Relaxed structures: P63/mmc BaAgSb(10-10) on R-3m NaHoS2(0001)

3 cells of BaAgSb(10-10) on 10 of NaHoS2(0001), with [1-213] along [5-1-40]; the film is strained by +3.3% and −3.1% in the plane and +0.3% along its normal. The learned potential PET-MAD placed the film on the substrate, for up to three pairs of terminations. DFT then relaxed up to 6 Å on each side of the interface, with the rest of the substrate held and the rest of the film rigid, and the same atoms of each slab alone.

The interface (36 Ag, 36 Ba, 30 Ho, 30 Na, 60 S and 36 Sb atoms), relaxed in r2SCAN+rVV10:
228
Lattice="-1.9662 -10.2168 0 11.7973 -6.8112 0 0 0 60.48" pbc="T T F"
Na 1.938 -10.233 7.246
Na 9.803 -10.233 7.246
Na -0.028 -6.828 7.246
Na 7.836 -6.827 7.246
Na 5.87 -3.422 7.246
S 3.921 -11.358 8.603
S 1.955 -7.953 8.603
S 9.82 -7.953 8.603
S -0.011 -4.547 8.603
S 7.854 -4.547 8.603
S 9.836 -14.753 8.66
S 0.005 -11.347 8.66
S 7.87 -11.347 8.66
S 5.904 -7.942 8.66
S 3.937 -4.536 8.66
Ho 7.882 -15.885 10.129
Ho 5.915 -12.48 10.129
Ho 3.949 -9.074 10.129
Ho 1.983 -5.668 10.129
Ho 0.017 -2.263 10.129
Ho 9.809 -12.499 10.188
Ho -0.022 -9.094 10.188
Ho 7.843 -9.094 10.188
Ho 5.877 -5.688 10.188
Ho 3.911 -2.283 10.188
S 3.952 -13.609 11.678
S 7.844 -13.634 11.681
S 1.985 -10.204 11.678
S 5.877 -10.228 11.681
S 9.85 -10.204 11.678
S 0.019 -6.798 11.678
S 3.911 -6.823 11.681
S 7.884 -6.798 11.678
S 11.776 -6.823 11.681
S 1.945 -3.417 11.681
Na 9.831 -14.758 13.458
Na 3.932 -11.352 13.458
Na 7.865 -11.352 13.458
Na 1.966 -7.946 13.458
Na 5.899 -7.946 13.458
Na 9.831 -7.946 13.458
Na 0 -4.541 13.458
Na 3.932 -4.541 13.458
Na 7.865 -4.541 13.458
Na 1.966 -1.135 13.458
S 5.899 -12.487 15.228
S 9.831 -12.487 15.228
S 0 -9.082 15.228
S 3.933 -9.082 15.228
S 7.865 -9.082 15.228
S 1.966 -5.676 15.228
S 5.899 -5.676 15.228
S 9.831 -5.676 15.228
S 0 -2.27 15.228
S 3.932 -2.27 15.228
Ho 7.865 -13.622 16.733
Ho 1.966 -10.217 16.733
Ho 5.899 -10.217 16.733
Ho 9.831 -10.217 16.733
Ho 0 -6.811 16.733
Ho 3.932 -6.811 16.733
Ho 7.865 -6.811 16.733
Ho 1.966 -3.406 16.733
Ho 5.899 -3.406 16.733
Ho 0 0 16.733
S 9.831 -14.758 18.239
S 3.932 -11.352 18.239
S 7.865 -11.352 18.239
S 1.966 -7.946 18.239
S 5.899 -7.946 18.239
S 9.831 -7.946 18.239
S 0 -4.541 18.239
S 3.932 -4.541 18.239
S 7.865 -4.541 18.239
S 1.966 -1.135 18.239
Na 5.899 -12.487 20.009
Na 9.831 -12.487 20.009
Na 0 -9.082 20.009
Na 3.932 -9.082 20.009
Na 7.865 -9.082 20.009
Na 1.966 -5.676 20.009
Na 5.899 -5.676 20.009
Na 9.831 -5.676 20.009
Na 0 -2.27 20.009
Na 3.932 -2.27 20.009
S 5.899 -10.217 21.743
S -0.007 -6.783 21.746
S 7.849 -13.645 21.763
S 1.924 -10.248 21.792
S 9.833 -10.23 21.81
S 7.87 -6.776 21.808
S 3.931 -6.739 21.77
S 5.887 -3.428 21.834
S 0.006 -0.042 21.789
S 1.947 -3.386 21.861
Ho 9.863 -14.781 23.197
Ho 5.859 -7.939 23.215
Ho 5.911 -14.722 23.325
Ho 7.843 -11.388 23.257
Ho 3.932 -11.335 23.282
Ho 9.84 -7.95 23.284
Ho 1.96 -7.935 23.253
Ho -0.007 -11.345 23.407
Ho 0.002 -4.569 23.361
Ho 3.878 -4.508 23.362
S 3.939 -9.07 24.65
S 7.782 -9.086 24.725
S 7.94 -15.884 24.821
S 9.801 -12.582 24.784
S 5.93 -12.457 24.784
S 0.033 -9.042 24.763
S 1.953 -5.701 24.81
S 1.982 -12.431 24.889
S 5.867 -5.648 24.918
S -0.084 -2.292 24.854
Na 9.603 -10.415 26.24
Na 7.929 -6.728 26.22
Na 3.742 -7.021 26.323
Na 4.038 -13.359 26.357
Na 10.059 -14.857 26.517
Ag 1.636 -10.437 26.762
Ag 6.309 -9.279 26.971
Ag 10.898 -7.84 27.006
Sb 3.937 -9.673 28.266
Sb -0.645 -10.544 28.39
Sb 8.609 -8.56 28.472
Ba 2.17 -12.345 29.75
Ba 6.857 -11.336 29.728
Ba 1.128 -7.961 29.7
Ba 5.681 -6.938 29.836
Ba -0.234 -3.296 29.76
Ba 8.255 -15.957 29.869
Sb 5.245 -14.179 30.969
Sb 9.869 -13.002 30.974
Sb 2.683 -5.091 31.005
Ag -0.626 -10.694 31.138
Ag 3.976 -9.68 31.057
Ag 8.586 -8.566 31.204
Ag 7.566 -13.593 32.486
Sb 1.692 -10.195 32.536
Sb 6.255 -9.102 32.54
Ag 0.37 -5.669 32.488
Ag 4.955 -4.519 32.507
Sb 10.878 -7.949 32.565
Ba 4.631 -11.915 33.912
Ba 9.219 -10.779 33.912
Ba -1.267 -8.504 33.91
Ba 3.321 -7.369 33.91
Ba 7.909 -6.234 33.91
Ba 2.01 -2.833 33.912
Sb 7.582 -13.614 35.314
Ag 1.681 -10.209 35.297
Ag 6.269 -9.074 35.297
Ag 10.857 -7.939 35.297
Sb 0.372 -5.667 35.314
Sb 4.96 -4.532 35.314
Ag 5.288 -14.183 36.733
Ag 9.876 -13.047 36.733
Sb -0.612 -10.776 36.716
Sb 3.976 -9.641 36.716
Sb 8.564 -8.506 36.716
Ag 2.666 -5.101 36.733
Ba 8.237 -15.883 38.118
Ba 2.337 -12.482 38.119
Ba 6.925 -11.347 38.119
Ba 1.027 -7.937 38.118
Ba 5.615 -6.802 38.118
Ba -0.284 -3.401 38.119
Sb 5.288 -14.181 39.521
Sb 9.876 -13.046 39.521
Ag -0.613 -10.777 39.505
Ag 3.975 -9.642 39.505
Ag 8.563 -8.506 39.505
Sb 2.666 -5.1 39.521
Ag 7.582 -13.615 40.941
Sb 1.682 -10.209 40.924
Sb 6.27 -9.073 40.924
Sb 10.858 -7.938 40.924
Ag 0.373 -5.669 40.941
Ag 4.96 -4.533 40.941
Ba 4.631 -11.915 42.327
Ba 9.219 -10.779 42.327
Ba -1.267 -8.504 42.325
Ba 3.321 -7.369 42.325
Ba 7.909 -6.234 42.325
Ba 2.01 -2.833 42.327
Sb 7.582 -13.614 43.729
Ag 1.681 -10.209 43.712
Ag 6.269 -9.074 43.712
Ag 10.857 -7.939 43.712
Sb 0.372 -5.667 43.729
Sb 4.96 -4.532 43.729
Ag 5.288 -14.183 45.148
Ag 9.876 -13.047 45.148
Sb -0.612 -10.776 45.131
Sb 3.976 -9.641 45.131
Sb 8.564 -8.506 45.131
Ag 2.666 -5.101 45.148
Ba 8.237 -15.883 46.532
Ba 2.337 -12.482 46.534
Ba 6.925 -11.347 46.534
Ba 1.027 -7.937 46.532
Ba 5.615 -6.802 46.532
Ba -0.284 -3.401 46.534
Sb 5.288 -14.181 47.934
Sb 9.876 -13.046 47.934
Ag -0.608 -10.778 47.91
Ag 3.98 -9.643 47.91
Ag 8.568 -8.507 47.91
Sb 2.666 -5.1 47.934
Ag 7.582 -13.614 49.343
Ag 0.373 -5.668 49.343
Ag 4.961 -4.533 49.343
Sb 1.685 -10.211 49.425
Sb 6.273 -9.076 49.425
Sb 10.861 -7.941 49.425
Ba 4.65 -11.921 50.657
Ba 9.238 -10.786 50.657
Ba -1.283 -8.501 50.656
Ba 3.305 -7.366 50.656
Ba 7.893 -6.231 50.656
Ba 2.028 -2.839 50.657
Sb 7.588 -13.626 52.123
Sb 0.378 -5.679 52.123
Sb 4.966 -4.544 52.123
Ag 5.29 -14.185 53.252
Ag 9.878 -13.05 53.252
Ag 2.669 -5.103 53.252

The strained slab of P63/mmc BaAgSb(10-10) alone (36 Ag, 36 Ba and 36 Sb atoms), relaxed in r2SCAN+rVV10:
108
Lattice="-1.9662 -10.2168 0 11.7973 -6.8112 0 0 0 40.32" pbc="T T F"
Ag 1.66 -10.212 7.169
Ag 6.248 -9.077 7.169
Ag 10.835 -7.942 7.169
Sb -0.633 -10.783 8.279
Sb 3.954 -9.648 8.279
Sb 8.542 -8.512 8.279
Ba 8.235 -15.903 9.706
Ba 2.292 -12.468 9.707
Ba 6.879 -11.332 9.707
Ba 1.026 -7.957 9.706
Ba 5.614 -6.822 9.706
Ba -0.33 -3.386 9.707
Sb 5.264 -14.186 10.97
Sb 9.852 -13.051 10.97
Ag -0.634 -10.779 11.042
Ag 3.954 -9.644 11.042
Ag 8.541 -8.508 11.042
Sb 2.643 -5.104 10.97
Ag 7.559 -13.618 12.457
Sb 1.659 -10.211 12.457
Sb 6.247 -9.075 12.457
Sb 10.835 -7.94 12.457
Ag 0.349 -5.671 12.457
Ag 4.937 -4.536 12.457
Ba 4.607 -11.916 13.85
Ba 9.195 -10.78 13.85
Ba -1.29 -8.506 13.848
Ba 3.297 -7.37 13.848
Ba 7.885 -6.235 13.848
Ba 1.986 -2.834 13.85
Ag 1.658 -10.21 15.235
Ag 6.245 -9.075 15.235
Ag 10.833 -7.94 15.235
Sb 7.558 -13.615 15.252
Sb 0.349 -5.668 15.252
Sb 4.937 -4.533 15.252
Ag 5.264 -14.184 16.671
Ag 9.852 -13.049 16.671
Sb -0.636 -10.777 16.654
Sb 3.952 -9.642 16.654
Sb 8.54 -8.507 16.654
Ag 2.643 -5.102 16.671
Ba 8.213 -15.884 18.055
Ba 2.313 -12.483 18.057
Ba 6.901 -11.348 18.057
Ba 1.003 -7.938 18.055
Ba 5.591 -6.803 18.055
Ba -0.308 -3.402 18.057
Ag -0.636 -10.778 19.442
Ag 3.952 -9.643 19.442
Ag 8.539 -8.508 19.442
Sb 5.264 -14.182 19.459
Sb 9.852 -13.047 19.459
Sb 2.643 -5.101 19.459
Ag 7.558 -13.616 20.878
Sb 1.658 -10.21 20.862
Sb 6.246 -9.075 20.862
Sb 10.834 -7.939 20.862
Ag 0.349 -5.67 20.878
Ag 4.937 -4.535 20.878
Ba 4.607 -11.916 22.265
Ba 9.195 -10.78 22.265
Ba -1.29 -8.506 22.263
Ba 3.297 -7.37 22.263
Ba 7.885 -6.235 22.263
Ba 1.986 -2.834 22.265
Ag 1.658 -10.21 23.65
Ag 6.245 -9.075 23.65
Ag 10.833 -7.94 23.65
Sb 7.558 -13.615 23.666
Sb 0.349 -5.668 23.666
Sb 4.937 -4.533 23.666
Ag 5.264 -14.184 25.086
Ag 9.852 -13.049 25.086
Sb -0.636 -10.777 25.069
Sb 3.952 -9.642 25.069
Sb 8.54 -8.507 25.069
Ag 2.643 -5.102 25.086
Ba 8.213 -15.884 26.47
Ba 2.313 -12.483 26.472
Ba 6.901 -11.348 26.472
Ba 1.003 -7.938 26.47
Ba 5.591 -6.803 26.47
Ba -0.308 -3.402 26.472
Ag -0.631 -10.779 27.848
Ag 3.956 -9.644 27.848
Ag 8.544 -8.508 27.848
Sb 5.264 -14.182 27.872
Sb 9.852 -13.047 27.872
Sb 2.643 -5.101 27.872
Ag 7.558 -13.615 29.281
Ag 0.349 -5.669 29.281
Ag 4.937 -4.534 29.281
Sb 1.661 -10.212 29.363
Sb 6.249 -9.077 29.363
Sb 10.837 -7.942 29.363
Ba 4.626 -11.922 30.595
Ba 9.214 -10.787 30.595
Ba -1.306 -8.502 30.594
Ba 3.281 -7.367 30.594
Ba 7.869 -6.232 30.594
Ba 2.005 -2.841 30.595
Sb 7.564 -13.627 32.061
Sb 0.354 -5.681 32.061
Sb 4.942 -4.545 32.061
Ag 5.266 -14.186 33.189
Ag 9.854 -13.051 33.189
Ag 2.645 -5.104 33.189
